Relaxed crystal structures

Ga3Ge2 (I4/mmm), relaxed in r2SCAN:
{"group": "I4/mmm", "cell": {"a": 4.555, "c": 9.912}, "sites": [["Ga", "2a", 0, 0, 0], ["Ga", "4d", 0, 0.5, 0.25], ["Ge", "4e", 0, 0, 0.3768]]}

Ga3Ge2 (Cmmm), relaxed in r2SCAN:
{"group": "Cmmm", "cell": {"a": 3.989, "b": 26.024, "c": 3.92}, "sites": [["Ga", "2a", 0, 0, 0], ["Ga", "2c", 0.5, 0, 0.5], ["Ga", "4i", 0, 0.3965, 0], ["Ga", "4j", 0, 0.0774, 0.5], ["Ge", "4i", 0, 0.1644, 0], ["Ge", "4j", 0, 0.2223, 0.5]]}

Ga3Ge2 (C2), relaxed in r2SCAN:
{"group": "C2", "cell": {"a": 13.725, "b": 7.836, "c": 31.435, "beta": 90.18}, "sites": [["Ga", "4c", 0.9169, 0.6743, 0.0244], ["Ga", "4c", 0.2505, 0.6706, 0.0232], ["Ga", "4c", 0.5831, 0.6685, 0.0243], ["Ga", "4c", 0.917, 0.3622, 0.0455], ["Ga", "4c", 0.2493, 0.3614, 0.0477], ["Ga", "4c", 0.5842, 0.3588, 0.0478], ["Ga", "4c", 0.9173, 0.856, 0.0966], ["Ga", "4c", 0.2498, 0.8653, 0.0935], ["Ga", "4c", 0.584, 0.8655, 0.094], ["Ga", "4c", 0.9174, 0.1691, 0.1142], ["Ga", "4c", 0.2522, 0.1748, 0.1194], ["Ga", "4c", 0.5828, 0.1749, 0.1198], ["Ga", "4c", 0.9181, 0.6803, 0.1709], ["Ga", "4c", 0.2497, 0.655, 0.1619], ["Ga", "4c", 0.5856, 0.6515, 0.1614], ["Ga", "4c", 0.915, 0.364, 0.1808], ["Ga", "4c", 0.254, 0.3548, 0.1947], ["Ga", "4c", 0.5816, 0.3535, 0.1955], ["Ga", "4c", 0.917, 0.8751, 0.2439], ["Ga", "4c", 0.2654, 0.8491, 0.2314], ["Ga", "4c", 0.5699, 0.8536, 0.2285], ["Ga", "4c", 0.9209, 0.1934, 0.2561], ["Ga", "4c", 0.1895, 0.1181, 0.2516], ["Ga", "4c", 0.6483, 0.1138, 0.2526], ["Ge", "4c", 0.916, 0.8071, 0.323], ["Ge", "4c", 0.9172, 0.3063, 0.3299], ["Ge", "4c", 0.1663, 0.0762, 0.3294], ["Ge", "4c", 0.1671, 0.5723, 0.3303], ["Ge", "4c", 0.0801, 0.8232, 0.3543], ["Ge", "4c", 0.0827, 0.3223, 0.3578], ["Ge", "4c", 0.3341, 0.062, 0.3544], ["Ge", "4c", 0.3342, 0.554, 0.3561], ["Ge", "4c", 0.0826, 0.8206, 0.4326], ["Ge", "4c", 0.0839, 0.3189, 0.4355], ["Ge", "4c", 0.3347, 0.0639, 0.4331], ["Ge", "4c", 0.333, 0.5594, 0.4341], ["Ge", "4c", 0.2495, 0.8131, 0.4594], ["Ge", "4c", 0.2504, 0.311, 0.4623], ["Ge", "4c", 0.5002, 0.0711, 0.461], ["Ge", "4c", 0.4992, 0.5677, 0.4611]]}

Ga3Ge2 (C2/m), relaxed in r2SCAN:
{"group": "C2/m", "cell": {"a": 7.306, "b": 4.115, "c": 112.173, "beta": 93.35}, "sites": [["Ga", "4i", 0.1596, 0, 0.0037], ["Ga", "4i", 0.6722, 0, 0.018], ["Ga", "4i", 0.3665, 0, 0.0254], ["Ga", "4i", 0.8798, 0, 0.0397], ["Ga", "4i", 0.1988, 0, 0.047], ["Ga", "4i", 0.7117, 0, 0.0613], ["Ga", "4i", 0.4061, 0, 0.0687], ["Ga", "4i", 0.9189, 0, 0.083], ["Ga", "4i", 0.2378, 0, 0.0904], ["Ga", "4i", 0.751, 0, 0.1046], ["Ga", "4i", 0.4456, 0, 0.112], ["Ga", "4i", 0.9556, 0, 0.1263], ["Ga", "4i", 0.2749, 0, 0.1337], ["Ga", "4i", 0.789, 0, 0.148], ["Ga", "4i", 0.4824, 0, 0.1553], ["Ga", "4i", 0.9974, 0, 0.1698], ["Ga", "4i", 0.3163, 0, 0.1771], ["Ga", "4i", 0.8223, 0, 0.1915], ["Ga", "4i", 0.5135, 0, 0.1992], ["Ga", "4i", 0.987, 0, 0.2142], ["Ga", "4i", 0.3127, 0, 0.2244], ["Ga", "4i", 0.6415, 0, 0.2354], ["Ga", "4i", 0.2882, 0, 0.2486], ["Ga", "4i", 0.6147, 0, 0.2581], ["Ge", "4i", 0.6582, 0, 0.2799], ["Ge", "4i", -0.0045, 0, 0.2868], ["Ge", "4i", 0.0128, 0, 0.3089], ["Ge", "4i", 0.3504, 0, 0.3157], ["Ge", "4i", 0.3696, 0, 0.3378], ["Ge", "4i", 0.7072, 0, 0.3446], ["Ge", "4i", 0.7263, 0, 0.3666], ["Ge", "4i", 0.0639, 0, 0.3735], ["Ge", "4i", 0.083, 0, 0.3955], ["Ge", "4i", 0.4206, 0, 0.4024], ["Ge", "4i", 0.4396, 0, 0.4244], ["Ge", "4i", 0.7772, 0, 0.4312], ["Ge", "4i", 0.7963, 0, 0.4533], ["Ge", "4i", 0.1338, 0, 0.4601], ["Ge", "4i", 0.1529, 0, 0.4821], ["Ge", "4i", 0.4905, 0, 0.489]]}

Ga3Ge2 (P21/m), relaxed in r2SCAN:
{"group": "P2_1/m", "cell": {"a": 4.31, "b": 4.243, "c": 92.937, "beta": 91.37}, "sites": [["Ga", "2e", 1.0941, 0.25, 0.0069], ["Ga", "2e", -0.0875, 0.75, 0.0226], ["Ga", "2e", 0.5664, 0.25, 0.0218], ["Ga", "2e", 0.3851, 0.75, 0.0375], ["Ga", "2e", 0.5732, 0.25, 0.0514], ["Ga", "2e", 0.3912, 0.75, 0.0671], ["Ga", "2e", 1.0456, 0.25, 0.0663], ["Ga", "2e", -0.1361, 0.75, 0.082], ["Ga", "2e", 1.0518, 0.25, 0.0959], ["Ga", "2e", 0.87, 0.75, 0.1116], ["Ga", "2e", 0.5247, 0.25, 0.1107], ["Ga", "2e", 0.3429, 0.75, 0.1265], ["Ga", "2e", 0.5346, 0.25, 0.1403], ["Ga", "2e", 0.3506, 0.75, 0.156], ["Ga", "2e", 1.0068, 0.25, 0.1552], ["Ga", "2e", 0.8234, 0.75, 0.1708], ["Ga", "2e", 1.0046, 0.25, 0.1849], ["Ga", "2e", 0.8249, 0.75, 0.2007], ["Ga", "2e", 0.4789, 0.25, 0.1997], ["Ga", "2e", 0.2942, 0.75, 0.2158], ["Ga", "2e", 0.5137, 0.25, 0.2288], ["Ga", "2e", 0.3428, 0.75, 0.2454], ["Ga", "2e", 0.9912, 0.25, 0.2431], ["Ga", "2e", 0.8204, 0.75, 0.2603], ["Ge", "2e", 0.8871, 0.25, 0.2746], ["Ge", "2e", 0.3921, 0.25, 0.2889], ["Ge", "2e", 0.3984, 0.75, 0.3036], ["Ge", "2e", 0.9055, 0.75, 0.318], ["Ge", "2e", 0.9135, 0.25, 0.3327], ["Ge", "2e", 0.4208, 0.25, 0.3471], ["Ge", "2e", 0.4284, 0.75, 0.3618], ["Ge", "2e", 0.9358, 0.75, 0.3762], ["Ge", "2e", 0.9434, 0.25, 0.3909], ["Ge", "2e", 0.4509, 0.25, 0.4053], ["Ge", "2e", 0.4585, 0.75, 0.42], ["Ge", "2e", 0.966, 0.75, 0.4345], ["Ge", "2e", 0.9736, 0.25, 0.4491], ["Ge", "2e", 0.4811, 0.25, 0.4636], ["Ge", "2e", 0.4887, 0.75, 0.4782], ["Ge", "2e", 0.9962, 0.75, 0.4927]]}

Ga (Cmcm), no spin, relaxed in r2SCAN:
{"group": "Cmcm", "cell": {"a": 7.626, "b": 4.632, "c": 4.534}, "sites": [["Ga", "8g", 0.1629, 0.1684, 0.25]]}

Ga3Ge2 (P-3m1), relaxed in r2SCAN:
{"group": "P-3m1", "cell": {"a": 4.017, "c": 118.912}, "sites": [["Ga", "2d", "2/3", "1/3", 0.0058], ["Ga", "2c", 0, 0, 0.0174], ["Ga", "2d", "2/3", "1/3", 0.0286], ["Ga", "2c", 0, 0, 0.0402], ["Ga", "2d", "1/3", "2/3", 0.0519], ["Ga", "2d", "2/3", "1/3", 0.0635], ["Ga", "2d", "1/3", "2/3", 0.0746], ["Ga", "2d", "2/3", "1/3", 0.0862], ["Ga", "2c", 0, 0, 0.0978], ["Ga", "2d", "1/3", "2/3", 0.1095], ["Ga", "2c", 0, 0, 0.1207], ["Ga", "2d", "1/3", "2/3", 0.1323], ["Ga", "2d", "2/3", "1/3", 0.144], ["Ga", "2c", 0, 0, 0.1557], ["Ga", "2d", "2/3", "1/3", 0.1667], ["Ga", "2c", 0, 0, 0.1784], ["Ga", "2d", "1/3", "2/3", 0.1902], ["Ga", "2d", "2/3", "1/3", 0.202], ["Ga", "2d", "1/3", "2/3", 0.2128], ["Ga", "2d", "2/3", "1/3", 0.2247], ["Ga", "2c", 0, 0, 0.2368], ["Ga", "2d", "1/3", "2/3", 0.2478], ["Ga", "2c", 0, 0, 0.2595], ["Ga", "2d", "1/3", "2/3", 0.2693], ["Ge", "2d", "1/3", "2/3", 0.2899], ["Ge", "2d", "2/3", "1/3", 0.2968], ["Ge", "2d", "2/3", "1/3", 0.3175], ["Ge", "2c", 0, 0, 0.3243], ["Ge", "2c", 0, 0, 0.345], ["Ge", "2d", "1/3", "2/3", 0.3519], ["Ge", "2d", "1/3", "2/3", 0.3726], ["Ge", "2d", "2/3", "1/3", 0.3795], ["Ge", "2d", "2/3", "1/3", 0.4001], ["Ge", "2c", 0, 0, 0.407], ["Ge", "2c", 0, 0, 0.4277], ["Ge", "2d", "1/3", "2/3", 0.4346], ["Ge", "2d", "1/3", "2/3", 0.4552], ["Ge", "2d", "2/3", "1/3", 0.4621], ["Ge", "2d", "2/3", "1/3", 0.4828], ["Ge", "2c", 0, 0, 0.4897]]}

Ga (Immm), no spin, relaxed in r2SCAN:
{"group": "Immm", "cell": {"a": 2.742, "b": 4.007, "c": 7.386}, "sites": [["Ga", "4i", 0, 0, 0.1695]]}

Ga3Ge2 (P2221), relaxed in r2SCAN:
{"group": "P222_1", "cell": {"a": 76.758, "b": 3.999, "c": 5.566}, "sites": [["Ga", "4e", 0.0163, -0.0002, 0.25], ["Ga", "2b", 0.0317, 0.5, 0], ["Ga", "2b", 0.9683, 0.5, 0], ["Ga", "2b", 0.0642, 0.5, 0], ["Ga", "2b", 0.9357, 0.5, 0], ["Ga", "4e", 0.0796, 0.0004, 0.25], ["Ga", "4e", 0.1122, -0.0003, 0.25], ["Ga", "2b", 0.1275, 0.5, 0], ["Ga", "2b", 0.8725, 0.5, 0], ["Ga", "2b", 0.1601, 0.5, 0], ["Ga", "2b", 0.8399, 0.5, 0], ["Ga", "4e", 0.1755, -0.0002, 0.2503], ["Ga", "4e", 0.208, 0.0003, 0.2499], ["Ga", "2b", 0.2235, 0.5, 0], ["Ga", "2b", 0.7769, 0.5, 0], ["Ga", "2b", 0.2562, 0.5, 0], ["Ga", "2b", 0.7443, 0.5, 0], ["Ga", "4e", 0.2727, 0.0412, 0.2604], ["Ge", "4e", 0.3024, 0.2449, 0.1311], ["Ge", "4e", 0.3289, 0.2508, 0.3752], ["Ge", "4e", 0.3551, 0.2502, 0.1257], ["Ge", "4e", 0.3815, 0.2499, 0.3739], ["Ge", "4e", 0.4078, 0.25, 0.126], ["Ge", "4e", 0.4342, 0.25, 0.3741], ["Ge", "4e", 0.4605, 0.25, 0.1258], ["Ge", "4e", 0.4868, 0.25, 0.3742]]}

Ga (R-3m), no spin, relaxed in r2SCAN:
{"group": "R-3m", "cell": {"a": 4.009, "c": 16.51}, "sites": [["Ga", "6c", 0, 0, 0.1266], ["Ga", "6c", 0, 0, 0.291]]}

Ga3Ge2 (R-3m), relaxed in r2SCAN:
{"group": "R-3m", "cell": {"a": 4.054, "c": 93.106}, "sites": [["Ga", "6c", 0, 0, 0.3251], ["Ga", "6c", 0, 0, 0.3526], ["Ga", "6c", 0, 0, 0.0802], ["Ga", "6c", 0, 0, 0.2421], ["Ga", "6c", 0, 0, 0.1077], ["Ga", "6c", 0, 0, 0.2147], ["Ge", "6c", 0, 0, 0.3787], ["Ge", "6c", 0, 0, 0.0541], ["Ge", "6c", 0, 0, 0.1886], ["Ge", "6c", 0, 0, 0.4867]]}

Ga3Ge2 (R-3m), relaxed in r2SCAN:
{"group": "R-3m", "cell": {"a": 4.026, "c": 182.915}, "sites": [["Ga", "6c", 0, 0, 0.3294], ["Ga", "6c", 0, 0, 0.0112], ["Ga", "6c", 0, 0, 0.3146], ["Ga", "6c", 0, 0, 0.025], ["Ga", "6c", 0, 0, 0.092], ["Ga", "6c", 0, 0, 0.4317], ["Ga", "6c", 0, 0, 0.1059], ["Ga", "6c", 0, 0, 0.4465], ["Ga", "6c", 0, 0, 0.2123], ["Ga", "6c", 0, 0, 0.1282], ["Ga", "6c", 0, 0, 0.1976], ["Ga", "6c", 0, 0, 0.1421], ["Ge", "6c", 0, 0, 0.0384], ["Ge", "6c", 0, 0, 0.3762], ["Ge", "6c", 0, 0, 0.3896], ["Ge", "6c", 0, 0, 0.2726], ["Ge", "6c", 0, 0, 0.2591], ["Ge", "6c", 0, 0, 0.0787], ["Ge", "6c", 0, 0, 0.1555], ["Ge", "6c", 0, 0, 0.4933]]}

Ga3Ge2 (Cmce), relaxed in r2SCAN:
{"group": "Cmce", "cell": {"a": 4.27, "b": 39.56, "c": 4.857}, "sites": [["Ge", "8f", 0, 0.0271, 0.1188], ["Ga", "8f", 0, 0.0833, 0.8986], ["Ga", "8f", 0, 0.1188, 0.3998], ["Ge", "8f", 0, 0.1756, 0.6116], ["Ga", "8f", 0, 0.2323, 0.4003]]}

Ga3Ge2 (C2/m), relaxed in r2SCAN:
{"group": "C2/m", "cell": {"a": 12.959, "b": 4.09, "c": 63.094, "beta": 93.15}, "sites": [["Ga", "4i", 0.2694, 0, 0.0128], ["Ga", "4i", 0.0437, 0, 0.0181], ["Ga", "4i", 0.6656, 0, 0.0288], ["Ga", "4i", 0.4394, 0, 0.0342], ["Ga", "4i", 0.9789, 0, 0.0597], ["Ga", "4i", 0.7528, 0, 0.0651], ["Ga", "4i", 0.3752, 0, 0.0758], ["Ga", "4i", 0.1486, 0, 0.0812], ["Ga", "4i", 0.6886, 0, 0.1066], ["Ga", "4i", 0.462, 0, 0.1121], ["Ga", "4i", 0.0845, 0, 0.1227], ["Ga", "4i", 0.858, 0, 0.1282], ["Ga", "4i", 0.3978, 0, 0.1536], ["Ga", "4i", 0.1724, 0, 0.1589], ["Ga", "4i", 0.7933, 0, 0.1697], ["Ga", "4i", 0.5681, 0, 0.1749], ["Ga", "4i", 0.1059, 0, 0.2005], ["Ga", "4i", 0.8783, 0, 0.2061], ["Ga", "4i", 0.5017, 0, 0.2162], ["Ga", "4i", 0.2742, 0, 0.2225], ["Ga", "4i", 0.83, 0, 0.2477], ["Ga", "4i", 0.5993, 0, 0.2514], ["Ga", "4i", 0.2129, 0, 0.2633], ["Ga", "4i", -0.0033, 0, 0.271], ["Ge", "4i", 0.4887, 0, 0.2931], ["Ge", "4i", 0.3031, 0, 0.2988], ["Ge", "4i", 0.7691, 0, 0.3194], ["Ge", "4i", 0.588, 0, 0.327], ["Ge", "4i", 0.0494, 0, 0.347], ["Ge", "4i", 0.867, 0, 0.3538], ["Ge", "4i", 0.3296, 0, 0.3739], ["Ge", "4i", 0.1477, 0, 0.3812], ["Ge", "4i", 0.6101, 0, 0.4013], ["Ge", "4i", 0.4278, 0, 0.4083], ["Ge", "4i", 0.8903, 0, 0.4284], ["Ge", "4i", 0.7082, 0, 0.4356], ["Ge", "4i", 0.1706, 0, 0.4557], ["Ge", "4i", 0.9885, 0, 0.4627], ["Ge", "4i", 0.4509, 0, 0.4828], ["Ge", "4i", 0.2688, 0, 0.49]]}

Ga3Ge2 (C2/c), relaxed in r2SCAN:
{"group": "C2/c", "cell": {"a": 25.675, "b": 6.771, "c": 7.323, "beta": 90.4}, "sites": [["Ga", "4e", 0, 0.0694, 0.25], ["Ga", "8f", 0.0292, 0.3982, 0.4058], ["Ga", "8f", 0.1007, 0.4245, 0.7473], ["Ga", "8f", 0.1289, 0.0741, 0.8873], ["Ga", "8f", 0.2369, 0.4266, 0.4321], ["Ge", "8f", 0.0684, 0.1109, 0.5846], ["Ge", "8f", 0.1632, 0.3832, 0.0608], ["Ge", "8f", 0.2023, 0.1172, 0.2611]]}
